Relaxed structures: P4/mmm PdHg(111) on I-4 ZnAl2Te4(100)

8 cells of PdHg(111) on 2 of ZnAl2Te4(100), with [1-32] along [001]; the film is strained by −1.3% and −3.5% in the plane and +3.2% along its normal. The learned potential PET-MAD placed the film on the substrate, for up to three pairs of terminations. DFT then relaxed up to 6 Å on each side of the interface, with the rest of the substrate held and the rest of the film rigid, and the same atoms of each slab alone.

The interface (24 Al, 56 Hg, 56 Pd, 48 Te and 12 Zn atoms), relaxed in r2SCAN+rVV10:
196
Lattice="0 11.8358 0 -12.012 0 0 0 0 44.8" pbc="T T F"
Te -7.456 7.337 6.849
Te -1.45 7.337 6.849
Te -10.567 10.41 6.932
Te -4.561 10.41 6.932
Al -6.044 8.815 8.354
Al -0.038 8.815 8.354
Zn -8.61 6.426 8.876
Zn -2.604 6.426 8.876
Al -9.418 11.357 8.946
Al -3.412 11.357 8.946
Te -10.584 1.603 9.954
Te -4.578 1.603 9.954
Te -7.423 4.353 9.984
Te -1.417 4.353 9.984
Te -10.53 7.556 10.184
Te -4.524 7.556 10.184
Te -7.498 10.209 10.175
Te -1.492 10.209 10.175
Zn -6.01 0.029 11.593
Zn -0.004 0.029 11.593
Al -8.997 2.972 11.585
Al -2.991 2.972 11.585
Al -12.007 5.905 11.58
Al -6.001 5.905 11.58
Te -7.575 7.488 12.994
Te -1.569 7.488 12.994
Te -10.422 10.266 13.014
Te -4.416 10.266 13.014
Te -10.599 4.348 13.15
Te -4.593 4.348 13.15
Te -7.44 1.57 13.17
Te -1.434 1.57 13.17
Al -9.009 0 14.583
Al -3.003 0 14.583
Zn -9.009 5.918 14.583
Zn -3.003 5.918 14.583
Al -6.006 8.877 14.583
Al 0 8.877 14.583
Te -10.578 1.57 15.997
Te -4.572 1.57 15.997
Te -7.419 4.348 16.017
Te -1.413 4.348 16.017
Te -10.443 7.488 16.173
Te -4.437 7.488 16.173
Te -7.596 10.266 16.153
Te -1.59 10.266 16.153
Zn -6.006 0 17.586
Zn 0 0 17.586
Al -9.009 2.959 17.586
Al -3.003 2.959 17.586
Al -6.006 5.918 17.586
Al 0 5.918 17.586
Te -7.575 7.488 19
Te -1.569 7.488 19
Te -10.422 10.266 19.02
Te -4.416 10.266 19.02
Te -7.44 1.57 19.176
Te -1.434 1.57 19.176
Te -10.599 4.348 19.156
Te -4.593 4.348 19.156
Zn -3.016 5.947 20.517
Al -6.072 8.97 20.532
Al -8.975 11.8 20.57
Al -2.986 11.795 20.598
Zn -9.097 5.996 20.681
Al -0.03 8.906 20.693
Te -4.668 1.618 21.631
Te -1.334 4.499 21.861
Te -7.674 4.202 22.039
Te -4.489 7.545 22.05
Te -10.496 1.316 22.172
Te -7.487 10.372 22.159
Te -1.524 10.403 22.336
Te -10.581 7.53 22.484
Al -3.042 2.946 23.087
Al -6.313 6.022 23.24
Al -9.187 2.924 23.946
Al -0.329 5.9 23.945
Zn -10.037 11.573 24.339
Zn -2.927 9.084 24.383
Te -5.644 0.606 24.538
Te -1.002 1.931 24.527
Hg -7.124 8.239 24.531
Te -4.141 5.039 24.579
Pd -9.776 9.13 24.695
Pd -11.173 3.954 25.097
Pd -8.113 1.286 25.435
Pd -2.078 6.858 25.389
Pd -0.398 11.334 25.387
Pd -3.639 2.505 25.464
Pd -5.02 10.035 25.534
Pd -6.64 5.699 25.637
Te -9.439 5.801 25.668
Hg -0.16 8.7 25.927
Hg -7.758 10.431 26.265
Hg -3.078 11.773 26.332
Hg -6.261 3.074 26.411
Hg -10.611 1.46 26.484
Hg -1.636 4.366 26.497
Hg -4.667 7.509 26.456
Pd -8.856 3.623 27.128
Pd -11.676 6.253 27.136
Pd -2.642 9.237 27.128
Pd -10.301 10.62 27.109
Pd -5.77 0.473 27.316
Pd -1.248 1.793 27.331
Pd -4.271 4.895 27.369
Pd -7.207 7.956 27.449
Hg -9.877 8.126 28.108
Hg -0.815 11.037 28.225
Hg -8.388 0.817 28.28
Hg -3.879 2.268 28.307
Hg -11.388 3.715 28.306
Hg -6.959 5.29 28.349
Hg -2.308 6.712 28.276
Hg -5.329 9.749 28.328
Pd -0.428 8.524 29.203
Pd -8.027 10.07 29.221
Pd -3.42 11.526 29.241
Pd -10.996 1.129 29.281
Pd -6.503 2.672 29.269
Pd -1.987 4.127 29.299
Pd -9.547 5.627 29.255
Pd -4.977 7.102 29.272
Hg -3.063 8.938 30.149
Hg -10.6 10.389 30.149
Hg -6.097 0.073 30.185
Hg -1.586 1.528 30.183
Hg -9.107 3.035 30.159
Hg -4.605 4.516 30.191
Hg -0.099 5.985 30.186
Hg -7.633 7.491 30.197
Pd -8.712 0.444 31.143
Pd -4.208 1.923 31.143
Pd -11.715 3.403 31.143
Pd -7.211 4.882 31.143
Pd -2.706 6.362 31.143
Pd -10.214 7.841 31.143
Pd -5.709 9.321 31.143
Pd -1.205 10.8 31.143
Hg -11.352 0.802 32.106
Hg -6.847 2.281 32.106
Hg -2.343 3.761 32.106
Hg -9.85 5.24 32.106
Hg -5.346 6.72 32.106
Hg -0.841 8.199 32.106
Hg -8.349 9.679 32.106
Hg -3.844 11.158 32.106
Pd -1.945 1.182 33.043
Pd -9.453 2.662 33.043
Pd -4.948 4.141 33.043
Pd -0.444 5.62 33.043
Pd -7.951 7.1 33.043
Pd -3.447 8.579 33.043
Pd -10.954 10.059 33.043
Pd -6.45 11.538 33.043
Hg -9.056 0.085 33.992
Hg -4.551 1.565 33.992
Hg -0.047 3.044 33.992
Hg -7.554 4.524 33.992
Hg -3.05 6.003 33.992
Hg -10.557 7.482 33.992
Hg -6.053 8.962 33.992
Hg -1.548 10.441 33.992
Pd -11.673 0.452 34.946
Pd -7.168 1.932 34.946
Pd -2.664 3.411 34.946
Pd -10.171 4.891 34.946
Pd -5.667 6.37 34.946
Pd -1.163 7.85 34.946
Pd -8.67 9.329 34.946
Pd -4.165 10.809 34.946
Hg -2.26 0.842 35.974
Hg -9.768 2.322 35.974
Hg -5.264 3.801 35.974
Hg -0.759 5.281 35.974
Hg -8.267 6.76 35.974
Hg -3.762 8.24 35.974
Hg -11.27 9.719 35.974
Hg -6.765 11.199 35.974
Pd -4.866 1.22 36.801
Pd -0.361 2.7 36.801
Pd -7.869 4.179 36.801
Pd -3.365 5.659 36.801
Pd -10.872 7.138 36.801
Pd -6.368 8.618 36.801
Pd -1.863 10.097 36.801
Pd -9.37 11.577 36.801
Hg -11.907 0.188 37.921
Hg -7.403 1.667 37.921
Hg -2.898 3.146 37.921
Hg -10.406 4.626 37.921
Hg -5.901 6.105 37.921
Hg -1.397 7.585 37.921
Hg -8.904 9.064 37.921
Hg -4.4 10.544 37.921

The strained slab of P4/mmm PdHg(111) alone (56 Hg and 56 Pd atoms), relaxed in r2SCAN+rVV10:
112
Lattice="0 11.8358 0 -12.012 0 0 0 0 25.6" pbc="T T F"
Pd -8.062 1.184 6.708
Pd -3.558 2.663 6.708
Pd -11.066 4.142 6.708
Pd -6.56 5.622 6.707
Pd -2.055 7.102 6.707
Pd -9.564 8.579 6.708
Pd -5.062 10.059 6.708
Pd -0.557 11.541 6.707
Hg -3.181 0.053 7.136
Hg -10.687 1.533 7.136
Hg -6.182 3.013 7.139
Hg -1.678 4.492 7.135
Hg -9.184 5.97 7.138
Hg -4.679 7.45 7.136
Hg -0.176 8.932 7.135
Hg -7.686 10.41 7.136
Pd -5.762 0.479 8.312
Pd -1.257 1.96 8.311
Pd -8.765 3.438 8.313
Pd -4.259 4.918 8.312
Pd -11.767 6.399 8.31
Pd -7.262 7.878 8.31
Pd -2.758 9.357 8.311
Pd -10.267 10.836 8.31
Hg -8.414 0.81 9.321
Hg -3.908 2.291 9.321
Hg -11.417 3.771 9.321
Hg -6.911 5.25 9.32
Hg -2.406 6.729 9.32
Hg -9.914 8.209 9.321
Hg -5.41 9.688 9.321
Hg -0.906 11.168 9.32
Pd -11.009 1.206 10.26
Pd -6.505 2.685 10.259
Pd -2 4.165 10.261
Pd -9.507 5.644 10.26
Pd -5.002 7.123 10.26
Pd -0.498 8.603 10.26
Pd -8.006 10.082 10.261
Pd -3.502 11.562 10.26
Hg -6.107 0.111 11.175
Hg -1.603 1.59 11.175
Hg -9.111 3.069 11.175
Hg -4.606 4.549 11.175
Hg -0.101 6.029 11.175
Hg -7.609 7.508 11.175
Hg -3.104 8.987 11.175
Hg -10.612 10.467 11.175
Pd -8.712 0.492 12.141
Pd -4.207 1.972 12.141
Pd -11.715 3.451 12.141
Pd -7.21 4.931 12.141
Pd -2.706 6.41 12.141
Pd -10.213 7.889 12.141
Pd -5.709 9.369 12.141
Pd -1.204 10.848 12.141
Hg -11.351 0.85 13.104
Hg -6.847 2.33 13.104
Hg -2.342 3.809 13.104
Hg -9.85 5.289 13.104
Hg -5.345 6.768 13.104
Hg -0.841 8.248 13.104
Hg -8.348 9.727 13.104
Hg -3.844 11.207 13.104
Pd -1.945 1.23 14.041
Pd -9.452 2.71 14.041
Pd -4.948 4.189 14.041
Pd -0.443 5.669 14.041
Pd -7.951 7.148 14.041
Pd -3.446 8.628 14.041
Pd -10.954 10.107 14.041
Pd -6.449 11.587 14.041
Hg -9.055 0.133 14.99
Hg -4.551 1.613 14.99
Hg -0.046 3.092 14.99
Hg -7.554 4.572 14.99
Hg -3.049 6.051 14.99
Hg -10.557 7.531 14.99
Hg -6.052 9.01 14.99
Hg -1.548 10.49 14.99
Pd -11.672 0.5 15.944
Pd -7.168 1.98 15.944
Pd -2.663 3.459 15.944
Pd -10.171 4.939 15.944
Pd -5.667 6.418 15.944
Pd -1.162 7.898 15.944
Pd -8.669 9.377 15.944
Pd -4.165 10.857 15.944
Hg -2.26 0.891 16.972
Hg -9.768 2.37 16.972
Hg -5.263 3.85 16.972
Hg -0.758 5.329 16.972
Hg -8.266 6.809 16.972
Hg -3.762 8.288 16.972
Hg -11.269 9.768 16.972
Hg -6.764 11.247 16.972
Pd -4.865 1.269 17.799
Pd -0.361 2.748 17.799
Pd -7.869 4.228 17.799
Pd -3.364 5.707 17.799
Pd -10.871 7.186 17.799
Pd -6.367 8.666 17.799
Pd -1.863 10.145 17.799
Pd -9.37 11.625 17.799
Hg -11.907 0.236 18.919
Hg -7.402 1.715 18.919
Hg -2.898 3.195 18.919
Hg -10.405 4.674 18.919
Hg -5.901 6.154 18.919
Hg -1.396 7.633 18.919
Hg -8.904 9.113 18.919
Hg -4.399 10.592 18.919

The interface (24 Al, 56 Hg, 56 Pd, 48 Te and 12 Zn atoms), relaxed in r2SCAN+rVV10:
196
Lattice="0 11.8358 0 -12.012 0 0 0 0 44.8" pbc="T T F"
Te -7.456 7.337 6.637
Te -1.45 7.337 6.637
Te -10.567 10.41 6.72
Te -4.561 10.41 6.72
Al -6.044 8.815 8.142
Al -0.038 8.815 8.142
Zn -8.61 6.426 8.665
Zn -2.604 6.426 8.665
Al -9.418 11.357 8.734
Al -3.412 11.357 8.734
Te -10.584 1.603 9.742
Te -4.578 1.603 9.742
Te -7.423 4.353 9.773
Te -1.417 4.353 9.773
Te -10.53 7.556 9.973
Te -4.524 7.556 9.973
Te -7.498 10.209 9.964
Te -1.492 10.209 9.964
Zn -6.01 0.029 11.382
Zn -0.004 0.029 11.382
Al -8.997 2.972 11.373
Al -2.991 2.972 11.373
Al -12.007 5.905 11.368
Al -6.001 5.905 11.368
Te -7.575 7.488 12.782
Te -1.569 7.488 12.782
Te -10.422 10.266 12.802
Te -4.416 10.266 12.802
Te -10.599 4.348 12.938
Te -4.593 4.348 12.938
Te -7.44 1.57 12.958
Te -1.434 1.57 12.958
Al -9.009 0 14.372
Al -3.003 0 14.372
Zn -9.009 5.918 14.372
Zn -3.003 5.918 14.372
Al -6.006 8.877 14.372
Al 0 8.877 14.372
Te -10.578 1.57 15.785
Te -4.572 1.57 15.785
Te -7.419 4.348 15.805
Te -1.413 4.348 15.805
Te -7.596 10.266 15.941
Te -1.59 10.266 15.941
Te -10.443 7.488 15.961
Te -4.437 7.488 15.961
Zn -6.006 0 17.375
Zn 0 0 17.375
Al -9.009 2.959 17.375
Al -3.003 2.959 17.375
Al -6.006 5.918 17.375
Al 0 5.918 17.375
Te -7.575 7.488 18.788
Te -1.569 7.488 18.788
Te -10.422 10.266 18.808
Te -4.416 10.266 18.808
Te -10.599 4.348 18.944
Te -4.593 4.348 18.944
Te -7.44 1.57 18.964
Te -1.434 1.57 18.964
Al -11.997 8.862 20.313
Al -3.069 0.01 20.397
Zn -3.058 5.946 20.365
Zn -9.011 5.964 20.379
Al -6.013 8.88 20.427
Al -8.881 11.745 20.394
Te -1.365 4.279 21.498
Te -10.445 1.65 21.584
Te -7.391 4.551 21.893
Te -10.472 7.557 21.944
Te -1.658 10.108 21.906
Te -4.658 1.295 22.026
Te -4.49 7.446 22.036
Te -7.535 10.245 22.104
Zn -0.109 0.126 22.671
Al -2.925 2.913 23.103
Al -0.343 6.091 23.085
Al -9.186 3.275 23.292
Al -6.09 6.026 23.775
Zn -5.898 11.34 24.198
Te -1.392 1.283 24.535
Hg -1.948 7.248 24.649
Te -10.641 4.972 24.747
Te -7.636 1.912 24.823
Te -3.905 4.59 24.793
Hg -4.505 8.89 25.19
Hg -9.074 7.639 25.265
Pd -6.489 7.112 25.893
Hg -8.591 10.963 25.944
Hg -4.147 0.768 26.011
Hg -0.872 9.706 26.034
Hg -11.31 2.263 26.132
Hg -6.948 4.461 26.179
Pd -5.945 10.635 26.715
Pd -1.529 0.342 27.09
Pd -4.454 3.303 27.08
Pd -2.856 7.85 27.129
Pd -10.365 9.217 27.078
Pd -8.907 1.768 27.181
Pd -11.821 4.749 27.167
Hg -4.736 5.985 27.831
Hg -0.212 7.332 27.777
Hg -7.709 8.757 27.84
Hg -1.814 3.028 27.853
Hg -9.198 4.511 27.945
Hg -10.844 11.784 27.922
Hg -6.307 1.424 27.96
Hg -3.38 10.379 27.971
Pd -3.702 1.139 28.926
Pd -2.138 5.569 28.876
Pd -9.7 7.015 28.936
Pd -5.204 8.476 28.875
Pd -0.705 9.937 28.914
Pd -8.165 11.351 28.902
Pd -11.179 2.521 28.96
Pd -6.663 4.026 28.965
Hg -7.079 6.616 29.809
Hg -1.085 0.715 29.861
Hg -8.558 2.159 29.904
Hg -4.039 3.721 29.853
Hg -11.566 5.152 29.888
Hg -2.565 8.108 29.888
Hg -10.067 9.58 29.87
Hg -5.584 11.048 29.851
Pd -10.474 0.308 30.828
Pd -5.939 1.8 30.84
Pd -1.457 3.288 30.822
Pd -8.966 4.764 30.828
Pd -4.481 6.248 30.81
Pd -11.981 7.733 30.811
Pd -7.472 9.177 30.836
Pd -2.974 10.682 30.835
Hg -3.352 1.426 31.755
Hg -10.859 2.905 31.755
Hg -6.354 4.385 31.755
Hg -1.85 5.864 31.755
Hg -9.357 7.344 31.755
Hg -4.853 8.823 31.755
Hg -0.349 10.303 31.755
Hg -7.856 11.782 31.755
Pd -0.712 1.068 32.717
Pd -8.22 2.547 32.717
Pd -3.715 4.027 32.717
Pd -11.223 5.506 32.717
Pd -6.718 6.986 32.717
Pd -2.213 8.465 32.717
Pd -9.721 9.945 32.717
Pd -5.217 11.424 32.717
Hg -10.121 0.687 33.676
Hg -5.616 2.166 33.676
Hg -1.112 3.646 33.676
Hg -8.619 5.125 33.676
Hg -4.115 6.604 33.676
Hg -11.622 8.084 33.676
Hg -7.118 9.563 33.676
Hg -2.613 11.043 33.676
Pd -7.52 0.3 34.607
Pd -3.015 1.779 34.607
Pd -10.523 3.259 34.607
Pd -6.018 4.738 34.607
Pd -1.514 6.217 34.607
Pd -9.021 7.697 34.607
Pd -4.517 9.176 34.607
Pd -0.012 10.656 34.607
Hg -0.419 1.388 35.539
Hg -7.927 2.867 35.539
Hg -3.422 4.347 35.539
Hg -10.93 5.826 35.539
Hg -6.425 7.306 35.539
Hg -1.921 8.785 35.539
Hg -9.428 10.264 35.539
Hg -4.924 11.744 35.539
Pd -9.798 1.038 36.554
Pd -5.293 2.517 36.554
Pd -0.789 3.997 36.554
Pd -8.296 5.476 36.554
Pd -3.792 6.955 36.554
Pd -11.299 8.435 36.554
Pd -6.795 9.915 36.554
Pd -2.29 11.394 36.554
Hg -7.228 0.603 37.721
Hg -2.723 2.082 37.721
Hg -10.231 3.562 37.721
Hg -5.726 5.041 37.721
Hg -1.222 6.521 37.721
Hg -8.729 8 37.721
Hg -4.225 9.48 37.721
Hg -11.732 10.959 37.721
Pd -4.604 0.254 38.172
Pd -0.099 1.733 38.172
Pd -7.607 3.213 38.172
Pd -3.102 4.692 38.172
Pd -10.61 6.172 38.172
Pd -6.105 7.651 38.172
Pd -1.601 9.13 38.172
Pd -9.108 10.61 38.172

The strained slab of P4/mmm PdHg(111) alone (56 Hg and 56 Pd atoms), relaxed in r2SCAN+rVV10:
112
Lattice="0 11.8358 0 -12.012 0 0 0 0 25.6" pbc="T T F"
Hg -3.966 0.771 6.732
Hg -11.468 2.256 6.731
Hg -6.967 3.731 6.732
Hg -2.46 5.213 6.731
Hg -9.967 6.693 6.732
Hg -5.463 8.172 6.731
Hg -0.958 9.652 6.732
Hg -8.468 11.129 6.732
Pd -1.416 0.333 7.837
Pd -8.921 1.812 7.835
Pd -4.418 3.29 7.836
Pd -11.924 4.773 7.836
Pd -7.42 6.25 7.837
Pd -2.915 7.73 7.837
Pd -10.421 9.211 7.836
Pd -5.919 10.689 7.835
Hg -6.305 1.444 8.65
Hg -1.799 2.925 8.646
Hg -9.307 4.404 8.648
Hg -4.802 5.883 8.646
Hg -0.297 7.364 8.647
Hg -7.804 8.842 8.648
Hg -3.301 10.322 8.648
Hg -10.81 11.803 8.647
Pd -3.698 1.058 9.662
Pd -11.207 2.538 9.662
Pd -6.701 4.017 9.662
Pd -2.197 5.497 9.662
Pd -9.704 6.976 9.662
Pd -5.199 8.455 9.661
Pd -0.696 9.935 9.662
Pd -8.204 11.414 9.661
Hg -1.075 0.695 10.627
Hg -8.583 2.174 10.626
Hg -4.078 3.654 10.626
Hg -11.585 5.134 10.626
Hg -7.08 6.613 10.627
Hg -2.576 8.092 10.627
Hg -10.084 9.572 10.627
Hg -5.58 11.051 10.626
Pd -10.477 0.316 11.56
Pd -5.972 1.796 11.561
Pd -1.468 3.275 11.56
Pd -8.975 4.755 11.561
Pd -4.471 6.234 11.56
Pd -11.978 7.713 11.561
Pd -7.474 9.193 11.561
Pd -2.969 10.673 11.561
Hg -3.364 1.416 12.502
Hg -10.872 2.895 12.502
Hg -6.367 4.375 12.502
Hg -1.863 5.854 12.502
Hg -9.37 7.334 12.502
Hg -4.866 8.813 12.502
Hg -0.361 10.293 12.502
Hg -7.869 11.772 12.502
Pd -0.725 1.058 13.465
Pd -8.232 2.537 13.465
Pd -3.728 4.016 13.465
Pd -11.235 5.496 13.465
Pd -6.731 6.976 13.465
Pd -2.226 8.455 13.465
Pd -9.734 9.934 13.465
Pd -5.229 11.414 13.465
Hg -10.133 0.676 14.424
Hg -5.629 2.156 14.424
Hg -1.124 3.635 14.424
Hg -8.632 5.115 14.424
Hg -4.127 6.594 14.424
Hg -11.635 8.074 14.424
Hg -7.13 9.553 14.424
Hg -2.626 11.033 14.424
Pd -7.533 0.289 15.355
Pd -3.028 1.769 15.355
Pd -10.536 3.248 15.355
Pd -6.031 4.728 15.355
Pd -1.527 6.207 15.355
Pd -9.034 7.687 15.355
Pd -4.53 9.166 15.355
Pd -0.025 10.646 15.355
Hg -0.432 1.377 16.287
Hg -7.94 2.857 16.287
Hg -3.435 4.336 16.287
Hg -10.943 5.816 16.287
Hg -6.438 7.295 16.287
Hg -1.934 8.775 16.287
Hg -9.441 10.254 16.287
Hg -4.937 11.734 16.287
Pd -9.81 1.028 17.302
Pd -5.306 2.507 17.302
Pd -0.801 3.986 17.302
Pd -8.309 5.466 17.302
Pd -3.804 6.945 17.302
Pd -11.312 8.425 17.302
Pd -6.807 9.904 17.302
Pd -2.303 11.384 17.302
Hg -7.24 0.593 18.468
Hg -2.736 2.072 18.468
Hg -10.243 3.552 18.468
Hg -5.739 5.031 18.468
Hg -1.234 6.511 18.468
Hg -8.742 7.99 18.468
Hg -4.237 9.47 18.468
Hg -11.745 10.949 18.468
Pd -4.617 0.243 18.92
Pd -0.112 1.723 18.92
Pd -7.62 3.202 18.92
Pd -3.115 4.682 18.92
Pd -10.623 6.161 18.92
Pd -6.118 7.641 18.92
Pd -1.613 9.12 18.92
Pd -9.121 10.6 18.92
